Relaxed point defects in Ag2GeO3 (P212121)

Each is one defect in a periodic cell, named by the atoms that it adds and removes. Nearby atoms may have rearranged, and its site needn't be the most stable one. Unless it was free, the lattice is the bulk crystal's, which may come from another functional.

One interstitial Fe atom (Ag32FeGe16O48, atomic moments summing to 3.9 μB), relaxed in r2SCAN:
97
Lattice="9.3054 6.9873 0 9.3054 -6.9873 0 0 6.9873 -10.5697" pbc="T T T"
O 7.868 4.006 -10.378
O 11.773 4.175 -10.322
O 7.705 11.122 -10.107
O 12.352 11.072 -10.136
Ge 6.92 2.553 -9.959
O 7.965 1.094 -9.934
O 3.423 8.223 -9.915
O 7.962 8.2 -9.931
O 12.723 8.168 -9.879
Ge 6.847 9.624 -9.886
Ge 11.552 9.551 -9.865
Ge 11.504 2.5 -9.776
Ag 6.6 6.053 -9.258
Ag 1.923 6.037 -9.244
Ag 15.819 6.049 -9.221
Ag 11.285 6.271 -9.065
O 6.151 2.626 -8.383
O 10.683 9.444 -8.33
O 5.986 9.516 -8.343
O 10.775 2.432 -8.181
Ag 4.612 4.23 -8.164
Ag 9.223 11.189 -8.161
Ag 13.919 4.211 -7.997
Ag 9.393 4.263 -7.919
Ag 9.414 0.682 -7.677
Ag 4.781 7.683 -7.681
Ag 14.125 7.803 -7.672
O 3.31 5.967 -7.556
Ag 9.358 7.753 -7.587
O 7.947 5.959 -7.516
O 17.237 5.986 -7.53
O 12.715 5.953 -7.425
Ag 2.767 2.576 -6.639
Ag 7.48 2.592 -6.612
Ag 7.376 9.573 -6.612
Ag 12.179 2.534 -6.463
Ge 7.132 -0.878 -5.959
Ge 11.761 -0.937 -6.014
O 1.303 4.666 -5.985
O 5.983 4.648 -5.885
O 15.316 4.698 -5.857
Ge 7.117 6.049 -5.949
Ge 11.851 6.053 -5.878
O 10.701 4.657 -5.827
O 6.313 0.65 -5.746
O 10.986 0.598 -5.733
O 6.289 7.57 -5.706
O 11.02 7.575 -5.705
O 3.894 2.911 -4.859
O 17.942 2.878 -4.875
O 8.635 2.896 -4.813
O 13.366 2.905 -4.699
O 3.605 5.761 -4.663
Ge 9.45 -2.578 -4.639
O 8.332 -1.153 -4.645
Ge 4.773 4.387 -4.578
O 8.323 5.81 -4.636
Ge 9.46 4.41 -4.538
Ge 14.188 4.429 -4.48
O 13.009 5.802 -4.526
Ag 4.993 1.037 -4.078
Ag 14.185 0.713 -4.041
Ag 9.798 0.95 -3.983
Ag 9.8 7.876 -3.963
Ag 16.192 2.305 -3.352
O 10.22 -2.502 -3.04
O 5.542 4.48 -2.992
O 10.257 4.5 -2.968
Ag 7.073 2.793 -2.906
O 15.059 4.554 -2.944
Ag 2.371 2.787 -2.839
Ag 11.768 2.804 -2.838
Ag 11.503 -0.751 -2.475
Ag 6.686 -0.326 -2.497
Ag 6.864 6.233 -2.411
Ag 11.592 6.256 -2.36
O 17.708 0.918 -2.267
O 8.444 1.025 -2.258
O 3.7 1.067 -2.251
O 12.949 0.933 -2.205
Ag 8.049 -2.617 -2.097
Ag 8.888 4.399 -1.289
Ag 13.602 4.424 -1.28
Ag 13.423 -2.542 -1.244
Ge 9.159 -6.149 -0.683
Ge 9.163 0.924 -0.66
Ge 13.857 0.885 -0.689
Ge 4.569 0.973 -0.72
O 15.029 2.274 -0.703
O 5.659 2.413 -0.653
O 10.395 2.219 -0.631
O 10.194 -4.666 -0.475
O 14.634 -0.655 -0.429
O 5.396 -0.54 -0.437
O 10.076 6.372 -0.431
O 9.885 -0.651 -0.275
Fe 9.754 -2.55 -0.112

One interstitial Fe atom (Ag32FeGe16O48, charge +1, atomic moments summing to 4.7 μB), loosely relaxed in r2SCAN:
97
Lattice="9.3054 6.9873 0 9.3054 -6.9873 0 0 6.9873 -10.5697" pbc="T T T"
O 7.842 3.988 -10.395
O 11.751 4.197 -10.365
O 7.708 11.135 -10.103
O 12.347 11.065 -10.12
O 7.963 1.082 -9.914
Ge 6.911 2.536 -9.945
O 7.955 8.211 -9.92
O 3.415 8.263 -9.906
Ge 6.846 9.639 -9.893
Ge 11.49 2.537 -9.778
O 12.714 8.156 -9.839
Ge 11.55 9.543 -9.84
Ag 1.96 6.08 -9.231
Ag 6.588 6.082 -9.242
Ag 15.817 6.069 -9.202
Ag 11.26 6.246 -9.076
O 6.155 2.63 -8.364
O 5.971 9.543 -8.356
O 10.677 9.461 -8.307
O 10.775 2.481 -8.177
Ag 4.602 4.238 -8.159
Ag 9.247 11.244 -8.182
Ag 13.911 4.237 -7.99
Ag 9.36 4.285 -7.946
Ag 9.413 0.71 -7.658
Ag 4.78 7.724 -7.652
Ag 9.366 7.754 -7.568
Ag 14.107 7.811 -7.636
O 3.321 6.006 -7.535
O 7.918 5.988 -7.502
O 17.22 6.007 -7.514
O 12.684 5.957 -7.425
Ag 7.379 9.625 -6.676
Ag 2.742 2.598 -6.617
Ag 7.458 2.618 -6.6
Ag 12.16 2.572 -6.451
Ge 11.757 -0.902 -6.001
O 1.302 4.705 -5.981
Ge 7.115 -0.876 -5.943
O 5.952 4.676 -5.889
Ge 11.827 6.046 -5.875
Ge 7.098 6.066 -5.929
O 10.671 4.656 -5.832
O 15.305 4.696 -5.838
O 10.98 0.631 -5.712
O 6.298 0.651 -5.72
O 6.288 7.595 -5.651
O 11.009 7.574 -5.687
O 18.011 2.865 -4.994
O 3.902 2.897 -4.86
O 8.617 2.884 -4.815
O 13.365 2.889 -4.688
Ge 9.45 -2.574 -4.642
O 8.315 -1.167 -4.631
O 12.886 -1.228 -4.64
Ge 4.754 4.388 -4.578
O 8.304 5.799 -4.623
Ge 9.441 4.398 -4.537
Ge 14.172 4.422 -4.467
O 12.983 5.785 -4.525
Ag 14.14 0.696 -3.989
Ag 9.775 0.935 -3.97
Ag 4.991 1.006 -4.045
Ag 9.807 7.829 -3.936
Ag 16.297 2.153 -3.632
O 10.163 -2.557 -3.016
O 5.532 4.48 -2.996
O 10.247 4.477 -2.971
Ag 2.364 2.766 -2.857
Ag 7.063 2.797 -2.899
O 15.025 4.576 -2.927
Ag 11.754 2.779 -2.819
Ag 11.463 -0.791 -2.458
Ag 6.718 -0.362 -2.456
Ag 6.862 6.214 -2.38
Ag 11.605 6.219 -2.336
O 12.912 0.902 -2.158
O 17.714 0.891 -2.246
O 8.431 1.032 -2.242
O 3.696 1.054 -2.236
Ag 7.906 -2.793 -2.14
Ag 13.41 -2.556 -1.263
Ag 8.901 4.388 -1.278
Ag 13.603 4.394 -1.255
Ge 9.161 -6.16 -0.66
Ge 13.838 0.861 -0.655
Ge 4.561 0.981 -0.703
O 15.006 2.248 -0.668
O 5.661 2.414 -0.657
Ge 9.154 0.922 -0.646
O 10.396 2.204 -0.607
O 10.175 -4.663 -0.467
O 14.618 -0.679 -0.397
O 5.375 -0.536 -0.408
O 10.091 6.37 -0.403
O 9.852 -0.666 -0.282
Fe 9.71 -2.568 -0.186

One interstitial Fe atom (Ag32FeGe16O48, charge +3, atomic moments summing to 4.9 μB), relaxed in r2SCAN:
97
Lattice="9.3054 6.9873 0 9.3054 -6.9873 0 0 6.9873 -10.5697" pbc="T T T"
O 7.893 3.965 -10.443
O 12.325 4.205 -10.168
O 12.333 11.032 -10.054
O 7.772 11.102 -10.098
O 8.127 1.139 -9.87
Ge 6.996 2.526 -9.856
O 3.387 8.236 -9.929
O 8.026 8.164 -9.879
Ge 6.914 9.601 -9.869
Ge 11.603 2.657 -9.808
O 12.775 8.128 -9.798
Ge 11.571 9.483 -9.806
Ag 1.994 6.125 -9.19
Ag 6.558 6.086 -9.222
Ag 11.181 6.105 -9.232
Ag 15.926 6.088 -9.199
O 6.224 2.632 -8.294
O 10.751 2.569 -8.271
O 10.691 9.447 -8.278
O 6.037 9.541 -8.333
Ag 4.581 4.21 -8.151
Ag 13.892 4.282 -8.111
Ag 9.326 11.271 -8.137
Ag 9.262 4.244 -8.023
Ag 4.728 7.771 -7.67
Ag 9.457 0.738 -7.611
Ag 9.341 7.709 -7.633
Ag 14.081 7.778 -7.638
O 7.951 -0.996 -7.465
O 7.869 5.947 -7.515
O 3.286 5.999 -7.466
O 12.536 6.003 -7.546
Ag 7.425 9.696 -6.678
Ag 2.708 2.622 -6.574
Ag 7.475 2.603 -6.527
Ag 12.086 2.65 -6.525
Ge 11.699 6.098 -5.994
Ge 7.082 -0.888 -5.933
Ge 11.74 -0.883 -5.927
O 5.905 4.635 -5.912
O 10.565 4.696 -5.876
Ge 7.048 6.024 -5.947
O 1.289 4.733 -5.77
O 15.266 4.688 -5.844
O 6.261 0.647 -5.748
O 10.982 0.666 -5.656
O 6.208 7.547 -5.686
O 10.882 7.624 -5.75
O 18.031 2.921 -4.949
O 3.886 2.874 -4.821
O 8.61 2.886 -4.748
O 13.259 2.917 -4.742
O 12.889 5.869 -4.68
O 12.891 -1.227 -4.58
Ge 4.746 4.375 -4.567
Ge 14.019 4.475 -4.566
O 8.225 5.802 -4.605
Ge 9.379 -2.517 -4.487
O 8.22 -1.149 -4.544
Ge 9.405 4.429 -4.528
Ag 14.076 0.738 -3.992
Ag 5.035 0.964 -4.016
Ag 9.778 0.916 -3.924
Ag 16.414 1.834 -3.904
Ag 9.856 7.855 -3.919
O 5.581 4.483 -3.017
O 10.239 4.538 -2.975
O 14.707 4.77 -2.964
Ag 2.456 2.8 -2.887
O 10.066 -2.529 -2.819
Ag 7.098 2.789 -2.847
Ag 11.726 2.79 -2.799
Ag 11.586 -0.777 -2.412
Ag 6.79 -0.475 -2.446
Ag 11.625 6.256 -2.403
Ag 6.944 6.263 -2.337
O 3.765 1.015 -2.23
O 8.428 0.987 -2.217
O 17.83 1.018 -2.209
Ag 7.104 -3.228 -2.068
O 12.986 0.965 -2.113
Ag 13.576 -2.582 -1.302
Ag 8.967 4.4 -1.244
Ag 13.462 4.439 -1.218
Fe 9.458 -2.622 -0.944
Ge 4.589 0.947 -0.67
Ge 9.308 -6.051 -0.641
Ge 9.177 0.847 -0.636
Ge 13.908 0.879 -0.609
O 10.456 2.089 -0.593
O 5.747 2.333 -0.64
O 15.068 2.273 -0.573
O 10.306 -4.489 -0.542
O 9.806 -0.806 -0.367
O 5.378 -0.588 -0.38
O 14.761 -0.634 -0.41
O 10.203 6.457 -0.401
